Relaxed structures: Fm-3m Ag(100) on I41/a BaMoO4(101)

10 cells of Ag(100) on 2 of BaMoO4(101), with [011] along [010]; the film is strained by −3.2% and −4.3% in the plane and +4.9% along its normal. The learned potential PET-MAD placed the film on the substrate, for up to three pairs of terminations. DFT then relaxed up to 6 Å on each side of the interface, with the rest of the substrate held and the rest of the film rigid, and the same atoms of each slab alone.

The interface (Ag60Ba16Mo16O64), relaxed in r2SCAN+rVV10:
156
Lattice="5.5882 0 0 0 13.807 0 0 0 46.08" pbc="T T F"
O 1.74 6.778 6.885
O 4.534 13.681 6.885
Ba 2.875 1.938 7.009
Ba 0.081 8.841 7.009
O 3.39 4.451 7.184
O 0.596 11.354 7.184
O 0.619 3.23 7.755
O 3.413 10.133 7.755
Mo 2.848 5.932 7.958
Mo 0.053 12.836 7.958
O 1.462 0.104 8.219
O 4.256 7.007 8.219
O 4.243 1.824 9.206
O 1.449 8.728 9.206
Mo 0 2.98 9.375
Mo 2.795 9.883 9.375
O 2.1 5.572 9.536
O 4.894 12.476 9.536
O 4.93 4.432 10.15
O 2.136 11.335 10.15
O 1.326 2.365 10.382
O 4.12 9.268 10.382
Ba 2.799 0.085 10.648
Ba 0.005 6.988 10.648
Ba 2.794 4.136 11.92
Ba 0 11.039 11.92
O 4.29 1.877 12.163
O 1.496 8.78 12.163
O 3.486 6.719 12.412
O 0.692 13.623 12.412
O 0.692 5.648 12.886
O 3.486 12.552 12.886
Mo 0 1.249 13.198
Mo 2.794 8.153 13.198
O 1.299 2.437 13.429
O 4.093 9.34 13.429
O 4.29 4.079 14.244
O 1.496 10.982 14.244
Mo 0 5.266 14.475
Mo 2.794 12.17 14.475
O 4.896 0.867 14.787
O 2.102 7.771 14.787
O 4.896 6.7 15.261
O 2.102 13.603 15.261
O 1.299 4.639 15.51
O 4.093 11.542 15.51
Ba 2.794 2.38 15.753
Ba 0 9.284 15.753
Ba 2.794 6.397 17.03
Ba 0 13.301 17.03
O 4.29 4.138 17.273
O 1.496 11.042 17.273
O 0.692 2.078 17.522
O 3.486 8.981 17.522
O 3.486 1.007 17.996
O 0.692 7.91 17.996
Mo 0 3.511 18.308
Mo 2.794 10.414 18.308
O 1.299 4.699 18.539
O 4.093 11.602 18.539
O 4.29 6.34 19.354
O 1.496 13.244 19.354
Mo 2.794 0.625 19.585
Mo 0 7.528 19.585
O 4.896 3.129 19.897
O 2.102 10.032 19.897
O 2.102 2.058 20.371
O 4.896 8.961 20.371
O 1.299 6.901 20.62
O 4.093 13.804 20.62
Ba 2.794 4.642 20.863
Ba 0 11.545 20.863
Ba 0.01 1.796 22.147
Ba 2.795 8.711 22.153
O 4.139 6.359 22.489
O 1.342 13.252 22.482
O 0.683 4.36 22.555
O 3.489 11.275 22.585
O 3.546 3.219 23.266
O 0.768 10.16 23.348
Mo 5.57 5.771 23.374
Mo 2.768 12.685 23.388
O 4.032 0.119 23.521
O 1.246 7.009 23.504
O 1.442 1.664 24.511
O 4.211 8.612 24.506
Mo 2.82 2.754 24.826
Mo 0.026 9.643 24.883
O 5.084 5.426 25.014
O 2.287 12.348 25.031
O 2.216 4.181 25.646
Ba 2.796 6.695 25.609
Ba 5.554 13.604 25.637
O 5.058 11.035 25.817
O 3.979 1.966 25.915
O 1.148 8.755 25.919
Ag 4.218 2.347 28.384
Ag 4.406 10.654 28.373
Ag 1.421 2.353 28.517
Ag 1.476 5.12 28.508
Ag 4.285 5.128 28.526
Ag 1.354 7.916 28.497
Ag 1.616 10.675 28.48
Ag 4.168 7.897 28.573
Ag 1.442 13.415 28.641
Ag 4.206 13.393 28.664
Ag 0.056 3.738 30.612
Ag 2.865 3.738 30.604
Ag 0.041 6.509 30.632
Ag 2.817 6.502 30.625
Ag 0.058 9.282 30.617
Ag 2.851 9.273 30.622
Ag 0.026 1.003 30.657
Ag 2.833 1.007 30.672
Ag 0.077 12.003 30.655
Ag 2.876 12.002 30.677
Ag 1.445 2.371 32.791
Ag 4.24 2.371 32.797
Ag 1.448 5.12 32.776
Ag 4.242 5.126 32.773
Ag 1.444 7.883 32.78
Ag 4.237 7.881 32.774
Ag 1.46 10.639 32.798
Ag 4.256 10.636 32.799
Ag 1.449 13.408 32.788
Ag 4.247 13.407 32.795
Ag 0.053 0.98 34.943
Ag 2.847 0.98 34.943
Ag 0.053 3.742 34.943
Ag 2.847 3.742 34.943
Ag 0.053 6.503 34.943
Ag 2.847 6.503 34.943
Ag 0.053 9.265 34.943
Ag 2.847 9.265 34.943
Ag 0.053 12.026 34.943
Ag 2.847 12.026 34.943
Ag 1.445 2.353 37.087
Ag 4.239 2.353 37.087
Ag 1.445 5.115 37.087
Ag 4.239 5.115 37.087
Ag 1.445 7.876 37.087
Ag 4.239 7.876 37.087
Ag 1.445 10.638 37.087
Ag 4.239 10.638 37.087
Ag 1.445 13.399 37.087
Ag 4.239 13.399 37.087
Ag 0.047 0.974 39.208
Ag 2.841 0.974 39.208
Ag 0.047 3.736 39.208
Ag 2.841 3.736 39.208
Ag 0.047 6.497 39.208
Ag 2.841 6.497 39.208
Ag 0.047 9.258 39.208
Ag 2.841 9.258 39.208
Ag 0.047 12.02 39.208
Ag 2.841 12.02 39.208

The strained slab of Fm-3m Ag(100) alone (Ag60), relaxed in r2SCAN+rVV10:
60
Lattice="5.5882 0 0 0 13.807 0 0 0 24" pbc="T T F"
Ag 1.457 2.331 6.664
Ag 4.251 2.331 6.664
Ag 1.457 5.093 6.664
Ag 4.251 5.093 6.664
Ag 1.457 7.854 6.664
Ag 4.251 7.854 6.664
Ag 1.457 10.615 6.664
Ag 4.251 10.615 6.664
Ag 1.457 13.377 6.664
Ag 4.251 13.377 6.664
Ag 0.06 0.95 8.785
Ag 2.854 0.95 8.785
Ag 0.06 3.711 8.785
Ag 2.854 3.711 8.785
Ag 0.06 6.472 8.785
Ag 2.854 6.472 8.785
Ag 0.06 9.234 8.785
Ag 2.854 9.234 8.785
Ag 0.06 11.995 8.785
Ag 2.854 11.995 8.785
Ag 1.458 2.331 10.929
Ag 4.252 2.331 10.929
Ag 1.458 5.092 10.929
Ag 4.252 5.092 10.929
Ag 1.458 7.854 10.929
Ag 4.252 7.854 10.929
Ag 1.458 10.615 10.929
Ag 4.252 10.615 10.929
Ag 1.458 13.376 10.929
Ag 4.252 13.376 10.929
Ag 0.063 0.952 13.071
Ag 2.857 0.952 13.071
Ag 0.063 3.714 13.071
Ag 2.857 3.714 13.071
Ag 0.063 6.475 13.071
Ag 2.857 6.475 13.071
Ag 0.063 9.236 13.071
Ag 2.857 9.236 13.071
Ag 0.063 11.998 13.071
Ag 2.857 11.998 13.071
Ag 1.455 2.325 15.215
Ag 4.249 2.325 15.215
Ag 1.455 5.087 15.215
Ag 4.249 5.087 15.215
Ag 1.455 7.848 15.215
Ag 4.249 7.848 15.215
Ag 1.455 10.609 15.215
Ag 4.249 10.609 15.215
Ag 1.455 13.371 15.215
Ag 4.249 13.371 15.215
Ag 0.057 0.946 17.336
Ag 2.851 0.946 17.336
Ag 0.057 3.707 17.336
Ag 2.851 3.707 17.336
Ag 0.057 6.469 17.336
Ag 2.851 6.469 17.336
Ag 0.057 9.23 17.336
Ag 2.851 9.23 17.336
Ag 0.057 11.992 17.336
Ag 2.851 11.992 17.336
